Relaxed crystal structures

ScGe (Pnma), relaxed in r2SCAN:
{"group": "Pnma", "cell": {"a": 7.479, "b": 3.753, "c": 5.427}, "sites": [["Sc", "4c", 0.1807, 0.25, 0.1219], ["Ge", "4c", 0.0443, 0.25, 0.6508]]}

LuGe (P-62m), relaxed in r2SCAN:
{"group": "P-62m", "cell": {"a": 7.474, "c": 5.79}, "sites": [["Lu", "3f", 0.3194, 0, 0], ["Lu", "3g", 0.6532, 0, 0.5], ["Ge", "2e", 0, 0, 0.2779], ["Ge", "4h", "1/3", "2/3", 0.231]]}

ScGe (P-62m), relaxed in r2SCAN:
{"group": "P-62m", "cell": {"a": 7.24, "c": 5.572}, "sites": [["Sc", "3f", 0.3247, 0, 0], ["Sc", "3g", 0.6583, 0, 0.5], ["Ge", "2e", 0, 0, 0.2675], ["Ge", "4h", "1/3", "2/3", 0.2392]]}

ScGe (P63/mmc), relaxed in PBEsol:
{"group": "P6_3/mmc", "cell": {"a": 4.147, "c": 5.492}, "sites": [["Sc", "2c", "1/3", "2/3", 0.25], ["Ge", "2a", 0, 0, 0]]}

ScGe (P63/mmc), relaxed in r2SCAN:
{"group": "P6_3/mmc", "cell": {"a": 4.203, "c": 10.96}, "sites": [["Sc", "2a", 0, 0, 0], ["Sc", "2c", "1/3", "2/3", 0.25], ["Ge", "4f", "1/3", "2/3", 0.6311]]}

HfGe (P63/mmc), relaxed in r2SCAN:
{"group": "P6_3/mmc", "cell": {"a": 3.797, "c": 12.986}, "sites": [["Hf", "4f", "1/3", "2/3", 0.1211], ["Ge", "2a", 0, 0, 0], ["Ge", "2d", "1/3", "2/3", 0.75]]}
